Relaxed surfaces of GaCHf3 (Pm-3m)

Miller indices refer to the conventional cell with roughly a = 4.5 Å. A slab's termination, or an adsorbate's site, needn't be the most stable one. Unless it was free, the lattice is the bulk crystal's, which may come from another functional.

A (100) slab (2 C, 2 Ga and 6 Hf atoms), relaxed in r2SCAN with the first 5 atoms held:
10
Lattice="4.4291 0 0 0 4.4291 0 0 0 21.6436" pbc="T T F"
Hf 2.215 2.215 6.303
Ga 0 0 6.477
Hf 2.215 0 8.465
Hf 0 2.215 8.465
C 2.215 2.215 8.465
Ga 0 0 10.739
Hf 2.215 2.215 10.658
Hf 2.215 0 12.754
Hf 0 2.215 12.754
C 2.215 2.215 13.061

A (100) slab (2 C, 2 Ga and 6 Hf atoms), relaxed in r2SCAN with the first 5 atoms held:
10
Lattice="4.4291 0 0 0 4.4291 0 0 0 21.6436" pbc="T T F"
C 2.215 2.215 6.076
Hf 2.215 0 6.39
Hf 0 2.215 6.39
Ga 0 0 8.465
Hf 2.215 2.215 8.465
Hf 2.215 0 10.637
Hf 0 2.215 10.637
C 2.215 2.215 10.694
Ga 0 0 12.649
Hf 2.215 2.215 12.83

A (100) slab with F added as an adsorbate (4 C, 1 F, 4 Ga and 12 Hf atoms), relaxed in r2SCAN with the first 10 atoms held:
21
Lattice="4.4291 4.4291 0 -4.4291 4.4291 0 0 0 21.6436" pbc="T T F"
Hf -2.215 2.215 6.303
Hf 2.215 2.215 6.303
Ga 0 0 6.477
Ga 0 4.429 6.477
C -2.215 2.215 8.465
Hf 0 2.215 8.465
C 2.215 2.215 8.465
Hf -2.215 4.429 8.465
Hf 2.215 4.429 8.465
Hf 0 6.644 8.465
Ga -4.399 4.429 10.608
Ga 0.002 4.429 10.581
Hf 2.197 2.312 10.685
Hf 2.197 6.546 10.685
Hf -1.721 4.429 12.808
C 2.078 2.212 12.944
C 2.078 6.646 12.944
Hf -0.075 1.665 12.972
Hf -0.075 7.193 12.972
Hf 1.521 4.429 13.118
F 3.499 4.429 14.219

A (100) slab with F added as an adsorbate (4 C, 1 F, 4 Ga and 12 Hf atoms), relaxed in r2SCAN with the first 10 atoms held:
21
Lattice="4.4291 4.4291 0 -4.4291 4.4291 0 0 0 21.6436" pbc="T T F"
C -2.215 2.215 6.076
C 2.215 2.215 6.076
Hf 0 2.215 6.39
Hf -2.215 4.429 6.39
Hf 2.215 4.429 6.39
Hf 0 6.644 6.39
Ga 0 0 8.465
Hf -2.215 2.215 8.465
Hf 2.215 2.215 8.465
Ga 0 4.429 8.465
C -2.214 2.215 10.711
Hf -0.009 2.215 10.674
C 2.215 2.215 10.679
Hf -2.214 4.42 10.674
Hf 2.216 4.439 10.663
Hf 0.01 6.645 10.663
Ga 0.002 4.431 12.568
Ga 4.428 4.428 12.57
Hf 2.222 2.222 12.819
Hf 2.214 6.643 13.014
F -2.18 2.249 14.931

A (100) slab with F added as an adsorbate (4 C, 1 F, 4 Ga and 12 Hf atoms), relaxed in r2SCAN with the first 10 atoms held:
21
Lattice="4.4291 4.4291 0 -4.4291 4.4291 0 0 0 21.6436" pbc="T T F"
Hf -2.215 2.215 6.303
Hf 2.215 2.215 6.303
Ga 0 0 6.477
Ga 0 4.429 6.477
C -2.215 2.215 8.465
Hf 0 2.215 8.465
C 2.215 2.215 8.465
Hf -2.215 4.429 8.465
Hf 2.215 4.429 8.465
Hf 0 6.644 8.465
Ga 0 0 10.589
Ga 0 4.43 10.589
Hf -2.214 2.215 10.678
Hf 2.214 2.215 10.678
Hf 0 1.717 12.881
Hf -1.592 4.428 12.932
Hf 1.592 4.428 12.932
Hf 0 7.14 12.88
C -2.214 2.213 12.991
C 2.214 2.213 12.991
F 0 0 14.174

A (100) slab (4 C, 4 Ga and 12 Hf atoms), relaxed in r2SCAN with the first 10 atoms held:
20
Lattice="4.4291 4.4291 0 -4.4291 4.4291 0 0 0 21.6436" pbc="T T F"
Hf -2.215 2.215 6.303
Hf 2.215 2.215 6.303
Ga 0 0 6.477
Ga 0 4.429 6.477
C -2.215 2.215 8.465
Hf 0 2.215 8.465
C 2.215 2.215 8.465
Hf -2.215 4.429 8.465
Hf 2.215 4.429 8.465
Hf 0 6.644 8.465
Hf -2.216 2.217 10.658
Ga -0.001 4.429 10.734
Ga 4.426 4.429 10.734
Hf -2.216 6.641 10.658
Hf -0.003 2.217 12.752
Hf -2.221 4.429 12.752
Hf 2.211 4.429 12.752
Hf -0.003 6.642 12.752
C 2.211 2.215 13.066
C 2.211 6.643 13.066
